Relaxed surfaces of ZnP2 (P41212)

Miller indices refer to the conventional cell with roughly a = 5.0 Å, c = 18.5 Å. A slab's termination, or an adsorbate's site, needn't be the most stable one. Unless it was free, the lattice is the bulk crystal's, which may come from another functional.

A (001) slab (16 P and 8 Zn atoms), relaxed in r2SCAN+rVV10:
24
Lattice="5.041 0 0 0 5.041 0 0 0 30.4484" pbc="T T F"
P 1.097 1.496 6.943
Zn 4.541 3.146 7.367
P 0.11 0.119 8.302
P 2.538 2.468 8.344
P 3.496 0.936 9.546
Zn 1.815 4.284 9.697
Zn 4.234 1.862 11.562
P 0.881 3.544 11.71
P 0.01 0.122 12.944
P 2.451 2.643 12.909
P 1.579 1.024 14.143
Zn 3.266 4.382 14.292
Zn 0.659 1.775 16.157
P 4.017 3.462 16.306
P 2.398 2.59 17.539
P 4.919 5.031 17.504
P 1.497 4.16 18.738
Zn 3.179 0.807 18.887
Zn 0.757 3.226 20.751
P 4.105 1.545 20.902
P 2.573 2.503 22.104
P 4.922 4.931 22.146
Zn 1.895 0.5 23.081
P 3.545 3.944 23.506

A (112) slab (64 P and 32 Zn atoms), relaxed in r2SCAN+rVV10:
96
Lattice="7.129 0 0 0 19.7066 0 0 0 25.9754" pbc="T T F"
P 3.452 13.664 6.826
P 0.072 13.687 7.028
P 7.123 3.892 7.292
P 3.927 19.628 7.314
P 3.493 3.859 7.435
P 1.812 4.99 7.531
P 3.143 9.899 7.519
Zn 5.269 14.841 7.539
P 5.452 7.295 7.848
Zn 6.068 0.356 7.976
P 1.85 14.478 8.015
Zn 0.962 10.157 8.151
Zn 4.264 11.856 8.189
Zn 1.75 16.739 8.216
Zn 2.86 1.745 8.292
P 6.665 11.977 8.297
P 0.446 2.055 8.378
Zn 5.32 5.015 8.414
P 3.741 8.272 8.804
P 7.017 17.998 8.794
P 3.568 18.069 8.76
P 0.006 8.152 8.94
P 5.275 16.707 8.891
Zn 1.911 6.806 9.031
Zn 1.823 13.9 10.331
P 0.004 12.407 10.39
P 3.541 2.472 10.506
P 7.046 2.522 10.491
P 5.305 3.819 10.519
P 3.656 12.415 10.461
P 0.438 18.47 10.907
P 6.708 8.592 11.029
Zn 5.283 15.668 11.028
Zn 2.815 18.615 10.965
Zn 4.336 8.743 11.068
P 1.868 5.869 11.255
P 5.39 13.365 11.348
Zn 1.74 3.553 11.594
Zn 0.753 10.522 11.625
Zn 6.384 0.612 11.715
P 3.134 10.655 11.686
P 4.006 0.753 11.754
P 3.462 16.668 12.144
P 7.102 16.717 12.101
P 0.117 6.775 12.171
P 3.622 6.807 12.228
P 1.726 15.362 12.168
Zn 5.422 5.27 12.346
Zn 5.422 12.684 13.63
P 3.622 11.148 13.747
P 3.462 1.287 13.831
P 1.726 2.593 13.807
P 0.117 11.18 13.804
P 7.102 1.237 13.875
P 4.006 17.202 14.222
P 3.134 7.299 14.289
Zn 6.384 17.343 14.261
Zn 0.753 7.432 14.35
Zn 1.74 14.402 14.381
P 5.39 4.59 14.627
P 1.868 12.085 14.72
Zn 5.283 2.287 14.948
Zn 4.336 9.212 14.907
P 6.708 9.363 14.946
Zn 2.815 19.047 15.011
P 0.438 19.191 15.069
P 3.656 5.539 15.514
P 5.305 14.135 15.456
P 7.046 15.433 15.485
P 3.541 15.482 15.47
Zn 1.823 4.055 15.644
P 0.004 5.548 15.586
Zn 1.911 11.148 16.945
P 0.006 9.803 17.035
P 5.275 1.248 17.085
P 3.741 9.683 17.172
P 3.568 19.592 17.215
P 7.017 19.663 17.182
Zn 5.32 12.94 17.561
P 0.446 15.9 17.597
P 6.665 5.977 17.679
Zn 2.86 16.21 17.683
Zn 1.75 1.216 17.76
Zn 4.264 6.099 17.786
Zn 0.962 7.797 17.825
P 1.85 3.477 17.96
Zn 6.068 17.599 18
P 5.452 10.66 18.128
Zn 5.269 3.114 18.437
P 1.812 12.965 18.445
P 3.143 8.056 18.456
P 3.493 14.096 18.541
P 7.123 14.063 18.683
P 3.927 18.034 18.662
P 0.072 4.267 18.947
P 3.452 4.29 19.15

A (111) slab (48 P and 24 Zn atoms), relaxed in r2SCAN+rVV10:
72
Lattice="7.129 0 0 3.5645 18.7145 0 0 0 24.2035" pbc="T T F"
P 3.228 13.134 7.323
P 1.934 9.784 7.421
P 3.575 6.234 7.453
P 5.358 7.411 7.535
P 7.073 6.332 7.648
Zn 8.033 13.054 7.687
P 7.301 10.929 8.037
P 7.513 2.224 8.08
P 3.474 11.015 8.332
Zn 1.836 7.599 8.384
Zn 5.425 9.641 8.418
Zn 2.509 2.799 8.691
Zn 6.524 4.256 8.749
P 4.047 4.557 8.79
P 3.558 14.738 8.813
P 7.163 14.879 8.929
Zn 5.304 16.288 8.973
Zn 8.918 18.221 9.441
P 8.946 15.92 9.587
P 3.456 0.813 9.824
P 7.126 0.939 9.819
P 5.261 18.267 10.195
Zn 7.808 11.517 10.276
P 3.043 11.534 10.407
P 1.767 6.661 10.648
P 6.645 13.532 10.643
Zn 4.307 13.464 10.652
P 3.489 5.348 10.8
P 7.132 5.339 10.84
P 5.384 8.808 10.78
Zn 5.302 6.598 11.619
P 3.642 9.8 11.605
P 7.133 9.822 11.704
P 3.992 1.731 11.801
Zn 6.395 1.924 11.852
Zn 8.954 15.928 12.011
Zn 1.824 8.41 12.192
Zn 2.831 3.7 12.352
P 7.558 3.892 12.403
P 7.135 14.515 12.499
P 3.643 14.538 12.598
Zn 5.302 17.74 12.584
P 3.567 0.284 13.365
P 7.053 0.276 13.404
P 5.387 15.529 13.423
P 6.644 10.806 13.56
Zn 4.306 10.874 13.552
P 8.895 17.676 13.555
P 3.045 12.805 13.797
Zn 7.809 12.82 13.926
P 5.263 6.071 14.009
P 3.563 4.684 14.385
P 7.021 4.81 14.381
P 1.816 8.419 14.616
Zn 1.79 6.116 14.762
Zn 5.303 8.05 15.229
P 7.162 9.459 15.274
P 0.482 1.065 15.414
P 3.556 9.599 15.391
Zn 2.959 1.368 15.454
Zn 6.072 2.824 15.513
Zn 5.426 14.697 15.785
Zn 8.963 16.738 15.819
P 3.475 13.324 15.872
P 3.947 3.399 16.123
P 7.302 13.408 16.164
Zn 8.034 11.282 16.515
P 7.073 18.008 16.558
P 5.359 16.927 16.67
P 9.062 14.554 16.782
P 3.575 18.102 16.75
P 3.23 11.204 16.88

A (110) slab (48 P and 24 Zn atoms), relaxed in r2SCAN+rVV10:
72
Lattice="7.129 0 0 0 18.3719 0 0 0 25.5053" pbc="T T F"
P 5.313 8.023 7.344
P 1.816 10.349 7.344
P 3.574 6.764 7.419
P 3.555 11.608 7.419
P 6.977 6.899 7.602
P 0.152 11.473 7.602
Zn 1.77 8.111 8.062
Zn 5.359 10.261 8.062
P 0.366 3.167 8.897
P 6.763 15.205 8.897
Zn 6.45 5.22 9.207
P 4.016 5.581 9.193
P 3.113 12.791 9.193
Zn 0.679 13.151 9.207
Zn 2.447 3.909 9.419
Zn 4.682 14.463 9.419
P 1.752 8.069 10.478
P 5.377 10.303 10.478
Zn 5.331 0.967 10.816
Zn 1.798 17.405 10.816
P 3.464 2.323 10.949
P 0.012 2.356 10.892
P 3.491 6.856 10.947
P 3.638 11.516 10.947
P 3.665 16.049 10.949
P 7.117 16.016 10.892
P 7.117 6.801 10.968
P 0.012 11.571 10.968
P 1.736 1.165 11.556
Zn 5.315 8.213 11.565
Zn 1.814 10.159 11.565
P 5.393 17.206 11.556
P 4.034 3.525 12.737
Zn 6.417 3.659 12.706
Zn 0.712 14.713 12.706
P 3.095 14.847 12.737
Zn 2.853 5.527 12.799
P 0.469 5.661 12.768
P 6.66 12.71 12.768
Zn 4.276 12.845 12.799
Zn 1.75 0.973 13.94
P 5.301 8.021 13.95
P 1.828 10.351 13.95
Zn 5.379 17.399 13.94
P 3.552 2.385 14.537
P 3.577 15.987 14.537
P 7.055 2.33 14.558
P 3.576 6.83 14.613
P 7.028 6.863 14.556
P 0.101 11.509 14.556
P 3.553 11.542 14.613
P 0.074 16.042 14.558
Zn 1.767 8.219 14.689
Zn 5.363 10.153 14.689
P 5.316 1.117 15.027
P 1.813 17.255 15.027
Zn 6.012 5.277 16.086
Zn 1.117 13.095 16.086
P 0.452 3.605 16.312
Zn 2.886 3.966 16.298
Zn 4.243 14.406 16.298
P 6.677 14.767 16.312
P 3.93 6.019 16.608
P 3.199 12.353 16.608
Zn 5.335 1.075 17.443
Zn 1.794 17.297 17.443
P 3.412 2.287 17.903
P 3.717 16.084 17.903
P 0.009 2.422 18.087
P 7.12 15.95 18.087
P 1.748 1.163 18.161
P 5.381 17.209 18.161

A (001) slab (32 P and 16 Zn atoms), relaxed in r2SCAN+rVV10 with the first 26 atoms held:
48
Lattice="5.041 0 0 0 5.041 0 0 0 48.8203" pbc="T T F"
Zn 3.296 4.352 14.292
Zn 0.689 1.745 16.156
P 4.047 3.431 16.305
P 2.428 2.56 17.539
P 4.948 5.001 17.503
P 1.527 4.13 18.736
Zn 3.209 0.776 18.885
Zn 0.776 3.209 20.749
P 4.13 1.527 20.898
P 2.56 2.428 22.096
P 5.001 4.948 22.132
P 3.431 4.047 23.329
Zn 1.745 0.689 23.478
Zn 4.352 3.296 25.342
P 0.993 1.61 25.491
P 0.093 0.04 26.689
P 2.613 2.481 26.725
P 3.514 0.911 27.922
Zn 1.832 4.265 28.071
Zn 4.265 1.832 29.935
P 0.911 3.514 30.084
P 0.04 0.093 31.318
P 2.481 2.613 31.282
P 1.61 0.993 32.515
Zn 3.296 4.352 32.664
Zn 0.689 1.745 34.528
P 1.128 1.465 6.942
Zn 4.573 3.117 7.367
P 0.141 0.089 8.303
P 2.57 2.438 8.343
P 3.526 0.906 9.546
Zn 1.847 4.253 9.697
Zn 4.263 1.832 11.561
P 0.911 3.514 11.709
P 0.04 0.093 12.943
P 2.48 2.613 12.909
P 1.609 0.994 14.142
P 4.047 3.432 34.678
P 2.428 2.561 35.911
P 4.948 5.001 35.878
P 1.527 4.13 37.111
Zn 3.209 0.778 37.259
Zn 0.788 3.194 39.123
P 4.135 1.515 39.275
P 2.603 2.471 40.478
P 4.952 4.9 40.517
Zn 1.924 0.468 41.453
P 3.576 3.913 41.878
